Relaxed surfaces of Li2Cr2O7 (P-1)

Miller indices refer to the conventional cell with roughly a = 4.9 Å, b = 5.2 Å, c = 5.7 Å, alpha = 97.2°, beta = 102.7°, gamma = 104.4°. A slab's termination, or an adsorbate's site, needn't be the most stable one. Unless it was free, the lattice is the bulk crystal's, which may come from another functional.

A (001) slab (4 Cr, 4 Li and 14 O atoms), relaxed in r2SCAN+rVV10:
22
Lattice="4.8746 0 0 -1.2996 5.0774 0 0 0 24.0618" pbc="T T F"
O 2.292 2.336 7.153
O -0.978 4.431 7.299
Li 0.9 1.139 7.92
Cr 3.224 3.222 8.106
O -0.506 2.288 8.792
O 2.201 3.918 9.333
O 1.608 0.808 9.741
Cr 1.302 4.834 10.483
Li 0.171 1.871 10.821
O 0.439 3.801 11.337
O 3.649 0.558 11.421
O 1.029 1.32 12.64
O 2.939 3.154 12.724
Li 4.507 0.007 13.241
Cr 2.076 2.122 13.579
O 3.07 1.071 14.321
O 1.177 3.038 14.729
O -0.99 4.668 15.27
Cr 0.155 3.734 15.956
Li 3.778 0.739 16.142
O -0.518 2.524 16.762
O 1.086 4.62 16.909

A (1-11) slab (8 Cr, 8 Li and 28 O atoms), relaxed in r2SCAN+rVV10 with the first 20 atoms held:
44
Lattice="6.2098 0 0 1.8076 7.0213 0 0 0 27.3003" pbc="T T F"
Li 4.217 0.546 11.524
O 7.884 6.785 11.472
Cr 1.336 3.729 11.813
O 4.278 6.679 11.954
O 1.211 2.026 12.097
O 6.161 4.394 12.241
Cr 1.085 0.323 12.381
Li 4.414 3.506 12.67
O 2.554 4.288 12.722
O 4.425 1.537 13.352
O 0.803 0.018 13.948
O 4.481 4.287 14.578
Li 2.621 5.07 14.63
Cr 4.143 1.232 14.919
O 7.084 4.181 15.06
O 5.825 6.55 15.203
O 2.758 1.897 15.347
Cr 5.699 4.846 15.487
Li 1.011 1.009 15.776
O 5.361 1.791 15.829
O 4.965 6.062 7.266
O 3.204 2.498 8.348
O 5.789 2.496 8.754
Cr 4.701 6.24 8.798
Li 1.418 2.088 8.887
O 1.562 0.149 9.061
Cr 4.374 2.959 9.34
O 4.343 4.689 9.503
O 6.047 6.808 9.521
Li 1.7 6.108 9.647
O 1.598 4.041 10.246
O 4.144 2.382 10.844
O 2.891 6.194 16.457
O 5.437 4.534 17.054
Li 5.335 2.468 17.653
O 0.989 1.768 17.779
O 2.692 3.886 17.798
Cr 2.661 5.617 17.961
O 3.665 1.405 18.239
Li 5.617 6.488 18.413
Cr 2.334 2.336 18.502
O 7.456 6.079 18.546
O 3.832 6.078 18.952
O 2.071 2.514 20.035

A (001) slab (6 Cr, 6 Li and 21 O atoms), relaxed in r2SCAN+rVV10 with the first 15 atoms held:
33
Lattice="4.8746 0 0 -1.2996 5.0774 0 0 0 29.5336" pbc="T T F"
O 0.471 3.771 11.231
O 3.63 0.568 11.45
O 1.048 1.31 12.612
O 2.908 3.184 12.831
Li 4.484 0.048 13.254
Cr 2.042 2.1 13.617
O 3.034 1.056 14.362
O 1.061 2.945 14.767
O -0.913 4.833 15.172
Cr 0.079 3.789 15.916
Li 3.811 0.764 16.279
O 4.088 2.705 16.702
O 1.074 4.579 16.922
O 4.665 0.244 18.084
O 1.65 2.118 18.303
O 2.299 2.391 7.131
O -0.895 4.427 7.239
Li 0.946 1.15 7.877
Cr 3.276 3.248 8.064
O -0.478 2.275 8.738
O 2.312 4.003 9.304
O 1.647 0.825 9.703
Cr 1.34 4.851 10.445
Li 0.195 1.843 10.786
Li 1.926 4.047 18.748
Cr 0.782 1.039 19.088
O 0.474 5.064 19.831
O -0.191 1.886 20.229
O 2.599 3.614 20.796
Cr 3.719 2.642 21.47
Li 1.175 4.74 21.657
O 3.017 1.462 22.295
O -0.177 3.498 22.403
